Relaxed structures from a DFT study of an ordered monolayer of the thiol C11H24OS (R-SH → RS* + ½ H2, R = 11-hydroxyundecyl) on bare Ru(0001)

They can include metastable forms, forms that only their symmetry keeps from distorting, and reference structures, such as a clean host or a free molecule. Many lattices were held, and may come from another functional. Learned potentials proposed many of the starting structures, and made any amorphous part.

A slab (11 C, 23 H, 1 O, 12 Ru and 1 S atoms), relaxed in rev-vdW-DF2 with the first 6 atoms held:
48
Lattice="-4.0455 -2.3357 0 0 -4.6713 0 0 0 42" pbc="T T F"
Ru -2.697 -3.114 1
Ru 0 -3.114 1
Ru -1.349 -0.779 1
Ru -1.349 -3.893 3.126
Ru -2.697 -1.557 3.126
Ru 0 -1.557 3.126
Ru -0.001 -3.113 5.247
Ru -2.696 -3.112 5.267
Ru -1.35 -0.78 5.268
Ru -4.043 -3.897 7.339
Ru -1.341 -3.891 7.337
Ru -2.688 -1.562 7.351
S -0.074 -3.07 9.091
H -1.65 -2.159 10.611
C -0.738 -2.753 10.792
H -1.746 -4.64 10.973
H -4.04 -4.46 11.31
H -0.106 -4.63 11.64
C -1.031 -4.03 11.555
C -1.583 -3.725 12.95
H -2.504 -3.119 12.852
H -2.615 -5.6 13.276
H -0.862 -3.085 13.494
C -1.884 -4.955 13.799
H -0.965 -0.89 13.906
H -3.341 -3.982 15.065
C -2.417 -4.581 15.182
H -3.444 -6.437 15.606
H -1.69 -3.913 15.681
C -2.707 -5.77 16.092
H -1.786 -1.702 16.208
H -0.095 -2.421 17.358
C -3.222 -5.363 17.472
H -0.204 -0.208 17.891
H -2.484 -4.699 17.96
C -3.513 -6.552 18.383
H -2.592 -2.485 18.492
H -0.886 -3.198 19.661
C -4.028 -6.163 19.768
H -1.092 -0.974 20.137
H -3.278 -5.536 20.281
C -0.319 -0.365 20.637
H -3.472 -3.346 20.736
H -1.654 -3.936 21.942
C -0.823 -4.657 22.023
H -0.014 -4.175 22.605
O -1.366 -1.112 22.738
H -0.629 -1.683 23.026

A slab (11 C, 23 H, 1 O, 12 Ru and 1 S atoms), relaxed in rev-vdW-DF2 with the first 6 atoms held:
48
Lattice="-4.0455 -2.3357 0 0 -4.6713 0 0 0 42" pbc="T T F"
Ru -2.697 -3.114 1
Ru 0 -3.114 1
Ru -1.349 -0.779 1
Ru -1.349 -3.893 3.126
Ru -2.697 -1.557 3.126
Ru 0 -1.557 3.126
Ru -4.044 -5.453 5.275
Ru -2.691 -3.123 5.257
Ru -1.347 -0.786 5.258
Ru -4.044 -3.919 7.343
Ru -1.324 -3.919 7.349
Ru -2.715 -1.578 7.352
S -4.039 -6.829 9.191
H -0.93 -2.716 10.541
H -3.192 -5.122 10.683
C -0.071 -3.388 10.704
H -1.101 -4.861 11.9
C -0.207 -4.211 11.975
H -3.385 -2.556 12.073
H -1.175 -2.635 13.106
C -0.317 -3.327 13.221
H -3.463 -5.019 13.297
H -1.375 -4.78 14.426
C -0.482 -4.129 14.512
H -3.666 -2.481 14.634
H -1.473 -2.564 15.63
H -3.767 -4.94 15.85
C -0.615 -3.254 15.757
H -1.684 -4.711 16.945
C -0.797 -4.056 17.045
H -3.98 -2.404 17.178
H -1.802 -2.486 18.141
C -0.949 -3.179 18.286
H -0.056 -2.533 18.389
H -2.053 -4.608 19.478
C -1.156 -3.967 19.578
H -0.308 -4.663 19.728
H -2.142 -2.367 20.645
C -1.306 -3.075 20.809
H -0.401 -2.448 20.916
H -2.46 -4.477 21.993
C -1.548 -3.86 22.097
H -0.715 -4.565 22.277
H -2.498 -2.205 23.123
C -1.711 -2.963 23.31
H -0.768 -2.421 23.523
O -2.076 -3.795 24.427
H -2.202 -3.22 25.203

A slab (11 C, 23 H, 1 O, 12 Ru and 1 S atoms), relaxed in rev-vdW-DF2 with the first 6 atoms held:
48
Lattice="-4.0455 -2.3357 0 0 -4.6713 0 0 0 42" pbc="T T F"
Ru -2.697 -3.114 1
Ru 0 -3.114 1
Ru -1.349 -0.779 1
Ru -1.349 -3.893 3.126
Ru -2.697 -1.557 3.126
Ru 0 -1.557 3.126
Ru 0 -3.115 5.246
Ru -2.698 -3.113 5.267
Ru -1.347 -0.781 5.268
Ru -1.331 -3.883 7.326
Ru -4.043 -3.884 7.351
Ru -2.69 -1.56 7.35
S -0.026 -3.125 9.094
H -0.875 -4.63 10.743
H -1.771 -3.081 10.726
C -0.764 -3.532 10.751
H -2.964 -5.818 11.874
C -3.978 -5.376 11.925
H -3.844 -4.28 11.855
H -0.734 -4.499 13.309
C -0.591 -3.402 13.26
H -1.609 -2.965 13.295
H -3.705 -4.179 14.447
H -2.83 -5.716 14.458
C -3.848 -5.278 14.486
H -0.633 -4.421 15.828
C -0.483 -3.323 15.801
H -1.499 -2.882 15.829
H -2.734 -5.665 17.01
C -3.752 -5.227 17.044
H -3.606 -4.128 17.028
H -0.552 -4.394 18.35
C -0.387 -3.298 18.351
H -1.397 -2.843 18.398
H -2.625 -5.685 19.538
C -3.64 -5.245 19.6
H -3.491 -4.147 19.619
H -0.453 -4.449 20.852
C -0.258 -3.359 20.903
H -1.252 -2.879 20.993
H -2.467 -5.873 22.036
C -3.459 -5.395 22.142
H -3.273 -4.306 22.223
H -0.337 -4.629 23.313
C -0.044 -3.571 23.435
H -0.963 -3.002 23.679
O -3.17 -5.889 24.538
H -3.12 -4.983 24.897

A slab (22 C, 46 H, 2 O, 28 Ru and 2 S atoms), relaxed in rev-vdW-DF2 with the first 14 atoms held:
100
Lattice="-9.4395 2.3357 0 0 -4.6713 0 0 0 42" pbc="T T F"
Ru -5.394 -3.114 1
Ru -2.697 -3.114 1
Ru 0 -3.114 1
Ru -6.742 -0.779 1
Ru -4.045 -0.779 1
Ru -1.349 -0.779 1
Ru -8.091 1.557 1
Ru -1.349 -3.893 3.126
Ru -8.091 -1.557 3.126
Ru -5.394 -1.557 3.126
Ru -2.697 -1.557 3.126
Ru 0 -1.557 3.126
Ru -6.742 0.779 3.126
Ru -4.045 0.779 3.126
Ru -6.745 -0.785 5.245
Ru -4.036 -0.768 5.248
Ru -5.381 -3.116 5.273
Ru -2.688 -3.115 5.267
Ru -9.436 -0.791 5.275
Ru -1.349 -0.782 5.264
Ru -8.092 1.56 5.293
Ru -5.377 -1.564 7.325
Ru -0.013 -1.528 7.316
Ru -4.028 0.77 7.327
Ru -1.337 -3.878 7.386
Ru -8.107 -1.584 7.381
Ru -2.708 -1.569 7.363
Ru -6.726 0.783 7.357
S -6.704 -0.863 9.095
S -2.155 -2.777 9.316
H -0.067 -1.478 9.629
C -0.876 -1.852 10.302
H -5.701 -2.594 10.386
H -4.206 -0.49 10.518
C -6.055 -1.594 10.685
H -1.4 -0.959 10.688
H -9.207 -1.234 10.972
C -4.948 -0.752 11.297
C -0.284 -2.699 11.417
H -6.921 -1.697 11.356
H -7.921 0.808 11.639
H -5.369 0.197 11.676
H -1.102 -3.1 12.047
H -3.718 -2.377 12.015
C -8.756 0.456 12.277
C -4.259 -1.509 12.439
H -2.528 -0.215 12.58
H -9.274 1.368 12.633
H -5.027 -1.925 13.122
H -7.674 -1.214 13.149
C -3.299 -0.641 13.252
C -8.196 -0.298 13.484
H -3.851 0.223 13.669
H -6.454 0.971 13.666
H -2.043 -2.252 13.974
H -9.033 -0.647 14.119
C -7.239 0.548 14.324
C -2.624 -1.407 14.39
H -0.926 -0.086 14.621
H -7.786 1.417 14.739
H -3.404 -1.864 15.03
H -6.001 -1.075 15.04
C -1.713 -0.538 15.257
C -6.573 -0.225 15.461
H -2.297 0.31 15.666
H -4.881 1.106 15.673
H -0.462 -2.143 16.001
H -7.353 -0.676 16.105
C -5.646 0.634 16.321
C -1.056 -1.302 16.407
H -8.821 -2.294 16.646
H -6.225 1.468 16.762
H -1.844 -1.764 17.034
H -4.347 -0.964 16.987
C -0.161 -0.425 17.281
C -4.951 -0.15 17.434
H -0.755 -4.259 17.694
H -3.303 -3.447 17.692
H -8.358 0.297 18.009
H -5.712 -0.65 18.063
C -4.059 0.716 18.324
C -8.926 1.151 18.424
H -7.231 -2.178 18.586
H -4.664 -3.152 18.785
H -2.74 -0.886 18.96
H -0.261 -1.613 19.088
C -7.99 -2.635 19.248
C -3.352 -0.087 19.417
H -1.731 -3.341 19.633
H -8.56 -1.804 19.7
H -6.723 0.41 19.927
H -4.098 -0.59 20.06
C -2.449 -3.891 20.275
C -7.272 1.276 20.346
H -3.042 -3.135 20.824
O -6.355 -2.485 20.989
H -8.005 0.882 21.078
O -1.738 -0.074 21.194
H -5.882 -2.97 21.689
H -1.232 -4.18 21.805

A slab (22 C, 46 H, 2 O, 28 Ru and 2 S atoms), relaxed in rev-vdW-DF2 with the first 14 atoms held:
100
Lattice="-9.4395 2.3357 0 0 -4.6713 0 0 0 42" pbc="T T F"
Ru -5.394 -3.114 1
Ru -2.697 -3.114 1
Ru 0 -3.114 1
Ru -6.742 -0.779 1
Ru -4.045 -0.779 1
Ru -1.349 -0.779 1
Ru -8.091 1.557 1
Ru -1.349 -3.893 3.126
Ru -8.091 -1.557 3.126
Ru -5.394 -1.557 3.126
Ru -2.697 -1.557 3.126
Ru 0 -1.557 3.126
Ru -6.742 0.779 3.126
Ru -4.045 0.779 3.126
Ru -5.402 -3.112 5.258
Ru -2.693 -3.121 5.264
Ru 0 -3.12 5.267
Ru -6.739 -0.766 5.261
Ru -4.036 -0.781 5.261
Ru -1.347 -0.794 5.27
Ru -8.095 1.551 5.261
Ru -1.349 -3.862 7.306
Ru -5.393 -1.575 7.318
Ru -6.742 0.747 7.322
Ru -8.078 -1.572 7.359
Ru -2.707 -1.555 7.385
Ru -0.006 -1.543 7.388
Ru -4.072 0.738 7.373
S -3.458 -0.431 9.316
S -8.545 1.864 9.302
H -5.481 -1.913 9.532
H -1.037 -3.698 9.768
C -4.785 -1.372 10.219
C -0.248 -4.161 10.397
H -6.265 0.155 10.577
H -4.227 -2.162 10.755
H -9.065 -0.998 10.782
H -1.439 -1.151 11.064
C -5.568 -0.475 11.164
C -0.855 -0.324 11.509
H -6.984 -2.033 11.69
H -4.875 0.216 11.681
H -2.488 -3.607 11.759
H -0.054 -0.787 12.115
C -6.337 -1.295 12.204
C -1.759 -4.139 12.401
H -7.931 0.121 12.551
H -5.613 -1.889 12.8
H -1.155 -3.354 12.895
H -3.132 -1.046 12.957
C -7.175 -0.431 13.144
C -2.511 -0.276 13.456
H -6.532 0.344 13.605
H -4.125 -3.531 13.734
H -8.502 -2.019 13.785
H -1.787 -0.834 14.081
C -7.873 -1.231 14.243
C -3.39 0.591 14.357
H -0.044 -2.16 14.561
H -2.766 -3.304 14.839
H -7.112 -1.768 14.844
H -4.76 -0.979 14.952
C -8.732 -0.369 15.167
C -4.13 -0.204 15.432
H -8.102 0.412 15.634
H -5.744 1.205 15.735
H -0.629 -4.291 15.789
H -3.392 -0.756 16.047
C -0.008 -3.502 16.257
C -4.993 0.665 16.345
H -1.636 -2.111 16.536
H -4.363 -3.223 16.809
H -8.697 -1.7 16.873
H -6.335 -0.913 16.973
C -0.882 -2.633 17.159
C -5.705 -0.131 17.439
H -0.265 -1.835 17.613
H -2.187 0.439 17.807
H -7.314 1.279 17.75
H -4.955 -0.673 18.047
C -1.596 -3.414 18.262
C -6.566 0.733 18.36
H -3.265 -2.046 18.463
H -5.938 -3.163 18.839
H -0.845 -3.897 18.916
H -7.901 -0.87 18.952
C -2.512 -2.532 19.111
C -7.286 -0.087 19.432
H -1.926 -1.722 19.58
H -8.898 1.337 19.672
H -3.803 0.519 19.754
H -6.547 -0.613 20.065
C -3.237 -3.309 20.193
C -8.188 0.766 20.304
H -2.508 -3.734 20.91
O -4.136 -2.399 20.866
H -7.595 1.505 20.878
O -8.911 -0.108 21.196
H -4.619 -2.899 21.549
H -9.434 0.446 21.804

A slab (22 C, 46 H, 2 O, 28 Ru and 2 S atoms), relaxed in rev-vdW-DF2 with the first 14 atoms held:
100
Lattice="-9.4395 2.3357 0 0 -4.6713 0 0 0 42" pbc="T T F"
Ru -5.394 -3.114 1
Ru -2.697 -3.114 1
Ru 0 -3.114 1
Ru -6.742 -0.779 1
Ru -4.045 -0.779 1
Ru -1.349 -0.779 1
Ru -8.091 1.557 1
Ru -1.349 -3.893 3.126
Ru -8.091 -1.557 3.126
Ru -5.394 -1.557 3.126
Ru -2.697 -1.557 3.126
Ru 0 -1.557 3.126
Ru -6.742 0.779 3.126
Ru -4.045 0.779 3.126
Ru -6.739 -0.785 5.247
Ru -1.35 -0.782 5.249
Ru -5.392 -3.12 5.281
Ru -2.698 -3.116 5.278
Ru -0.004 -3.115 5.269
Ru -4.041 -0.786 5.263
Ru -8.09 1.553 5.278
Ru -8.067 -1.547 7.334
Ru -6.741 0.785 7.346
Ru -4.046 0.806 7.321
Ru -1.347 -3.885 7.36
Ru -5.355 -1.585 7.37
Ru -2.735 -1.584 7.371
Ru -0.004 -1.564 7.354
S -6.71 -0.923 9.12
S -1.383 -0.811 9.075
H -7.487 -2.816 10.332
H -4.981 -2.887 10.533
C -6.908 -1.938 10.664
H -0.47 -2.957 10.858
H -2.652 -1.666 10.925
C -1.668 -1.172 10.891
C -5.591 -2.357 11.291
H -7.522 -1.334 11.35
H -1.738 -0.19 11.39
H -9.038 0.821 11.393
C -0.566 -2.042 11.474
H -5.014 -1.466 11.605
H -6.415 0.512 12.137
C -5.867 1.406 12.492
H -3.933 0.429 12.571
C -0.837 -2.405 12.941
H -1.804 -2.937 13.017
H -9.061 -1.859 12.966
H -6.55 -2.749 13.193
C -4.623 0.96 13.257
H -0.953 -1.476 13.535
H -8.206 -0.399 13.485
H -4.075 -2.82 13.619
C -9.175 -0.931 13.56
H -5.499 -0.842 14.07
C -4.974 0.06 14.441
H -3.038 -0.891 14.64
C -9.429 -1.305 15.021
H -8.224 1.57 14.992
H -0.96 -4.166 15.102
H -5.702 0.585 15.09
C -3.772 -0.364 15.281
H -7.355 -1.661 15.537
H -0.089 -2.72 15.627
C -8.328 -2.188 15.611
H -3.253 0.538 15.66
H -4.664 -2.166 16.08
C -4.154 -1.259 16.46
H -2.217 -2.194 16.695
H -7.368 0.287 17.002
H -0.108 -0.781 17.138
H -4.9 -0.734 17.088
C -8.576 2.08 17.064
C -2.964 -1.67 17.325
H -6.504 -2.953 17.577
C -7.475 1.189 17.638
H -8.676 -1.682 17.688
H -2.456 -0.762 17.704
H -3.855 -3.471 18.119
C -3.348 -2.565 18.504
H -1.406 -3.513 18.722
H -6.492 -1.021 18.997
H -4.091 -2.047 19.14
H -8.693 0.219 19.141
C -7.729 0.759 19.083
C -2.142 -2.975 19.35
C -6.611 -0.125 19.634
H -5.652 0.422 19.607
H -1.626 -2.076 19.736
H -7.847 1.656 19.72
H -3.045 -0.102 20.154
C -2.523 -3.867 20.517
H -7.841 -1.115 21.118
C -6.874 -0.58 21.056
O -1.313 -4.23 21.215
H -3.22 -3.333 21.194
O -5.788 -1.45 21.451
H -6.925 0.3 21.728
H -1.53 -0.241 21.875
H -5.977 -1.792 22.343

A slab (11 C, 23 H, 1 O, 16 Ru and 1 S atoms), relaxed in rev-vdW-DF2 with the first 8 atoms held:
52
Lattice="-5.394 0 0 0 -4.6713 0 0 0 42" pbc="T T F"
Ru -2.697 -3.114 1
Ru 0 -3.114 1
Ru -4.045 -0.779 1
Ru -1.349 -0.779 1
Ru -4.045 -3.893 3.126
Ru -1.349 -3.893 3.126
Ru -2.697 -1.557 3.126
Ru 0 -1.557 3.126
Ru -2.699 -3.117 5.24
Ru 0 -3.118 5.281
Ru -4.049 -0.776 5.266
Ru -1.344 -0.775 5.267
Ru -2.696 -1.568 7.327
Ru -5.391 -1.529 7.319
Ru -4.071 -3.918 7.371
Ru -1.324 -3.919 7.37
S -2.707 -3.084 9.068
H -4.456 -1.136 10.295
C -2.799 -2.42 10.797
H -2.006 -1.654 10.835
H -4.923 -2.644 11.111
C -4.169 -1.835 11.107
H -2.534 -3.253 11.471
H -0.564 -4.626 12.048
C -4.163 -1.094 12.448
H -3.452 -0.249 12.387
C -0.142 -0.57 12.868
H -0.836 -1.423 12.999
H -3.77 -1.757 13.243
H -1.971 -3.385 13.837
H -4.842 -3.538 14.007
C -0.098 -4.421 14.157
C -1.473 -3.963 14.642
H -2.115 -0.177 14.817
H -5.005 -0.347 14.953
H -3.304 -2.102 15.577
H -0.786 -2.222 15.728
C -1.42 -3.112 15.91
C -2.799 -2.662 16.39
H -3.433 -3.551 16.575
H -0.918 -3.678 16.719
H -4.64 -0.783 17.267
H -2.119 -0.907 17.463
C -2.758 -1.791 17.646
C -4.151 -1.338 18.088
H -4.794 -2.213 18.296
H -2.261 -2.348 18.463
H -3.466 -4.238 19.121
C -4.115 -0.443 19.311
O -0.072 -0.021 19.597
H -3.689 -0.99 20.176
H -0.045 -4.034 20.314

A slab (11 C, 23 H, 1 O, 16 Ru and 1 S atoms), relaxed in rev-vdW-DF2 with the first 8 atoms held:
52
Lattice="2.697 4.6713 0 -2.697 4.6713 0 0 0 42" pbc="T T F"
Ru 0 1.557 1
Ru -1.348 3.893 1
Ru 1.348 3.893 1
Ru 0 6.228 1
Ru 0 3.114 3.126
Ru -1.349 5.45 3.126
Ru 1.348 5.45 3.126
Ru 0 7.786 3.126
Ru -0.002 1.559 5.287
Ru -1.347 3.889 5.27
Ru 1.353 3.891 5.256
Ru 0.002 6.229 5.273
Ru -1.345 5.447 7.305
Ru 0.007 7.781 7.35
Ru -0.022 3.103 7.365
Ru 1.349 5.481 7.362
S 1.367 3.886 9.08
H -0.748 6.027 10.329
H 0.393 8.293 10.707
C -0.695 8.134 10.777
C -1.033 6.702 11.162
H 0.569 1.926 11.293
H 1.569 4.198 11.474
H -0.582 4.161 12.157
H 0.798 6.309 12.235
C -0.292 6.29 12.439
C -0.687 4.911 12.966
H -1.762 4.913 13.237
H -0.46 7.043 13.232
H -0.201 2.352 13.938
H 1.217 4.461 13.888
C 0.145 4.479 14.173
C -0.247 3.115 14.74
H 0.064 5.244 14.969
H -1.305 3.143 15.068
H -1.008 7.284 15.565
H 0.205 0.562 15.731
C 0.637 2.676 15.909
C 0.224 1.338 16.522
H 0.626 3.459 16.691
H -0.813 1.412 16.904
H -0.515 5.473 17.28
H 0.674 8.111 17.457
C -1.555 5.55 17.655
C -1.985 4.209 18.25
H -1.526 6.32 18.449
H 2.384 4.295 18.658
H -0.021 3.64 18.958
C -1.055 3.728 19.347
O 1.169 7.115 19.803
H -1.035 4.456 20.181
H -0.915 2.114 20.485

A slab (11 C, 23 H, 1 O, 16 Ru and 1 S atoms), relaxed in rev-vdW-DF2 with the first 8 atoms held:
52
Lattice="2.697 4.6713 0 -2.697 4.6713 0 0 0 42" pbc="T T F"
Ru 0 1.557 1
Ru -1.348 3.893 1
Ru 1.348 3.893 1
Ru 0 6.228 1
Ru 0 3.114 3.126
Ru -1.349 5.45 3.126
Ru 1.348 5.45 3.126
Ru 0 7.786 3.126
Ru -0.001 1.557 5.26
Ru -1.355 3.884 5.264
Ru 1.342 3.896 5.272
Ru 0.006 6.238 5.265
Ru -1.358 5.457 7.303
Ru 0.019 7.777 7.319
Ru -0.008 3.134 7.373
Ru 1.328 5.445 7.374
S 0.707 4.255 9.318
H -1.336 5.647 9.611
C -0.666 5.052 10.28
H 0.679 8.056 10.342
H -0.165 5.781 10.944
C -1.465 4.022 11.06
H -0.386 0.722 11.479
H -0.776 3.353 11.61
H 1.49 3.101 12.049
C -2.439 4.685 12.037
C 2.08 3.681 12.785
H -1.869 5.295 12.765
H 0.492 5.073 13.263
H 0.026 7.62 13.312
H -0.344 2.764 13.837
C 1.138 4.343 13.791
H 1.733 4.936 14.513
C 0.26 3.352 14.555
H -1.313 4.754 15.038
H 0.905 2.618 15.077
C -0.667 4.026 15.566
H 0.554 7.118 15.631
C -1.543 3.045 16.345
H -0.061 4.622 16.275
H 2.285 4.467 16.798
H -0.904 2.324 16.889
C 0.217 8.405 17.338
H -1.274 6.828 17.371
H -1.888 4.323 18.063
C -0.681 7.422 18.09
H 0.471 4.208 18.489
H -0.058 6.706 18.658
C 1.066 3.454 19.041
O 0.196 2.467 19.631
H 1.636 3.99 19.824
H -0.409 2.92 20.246
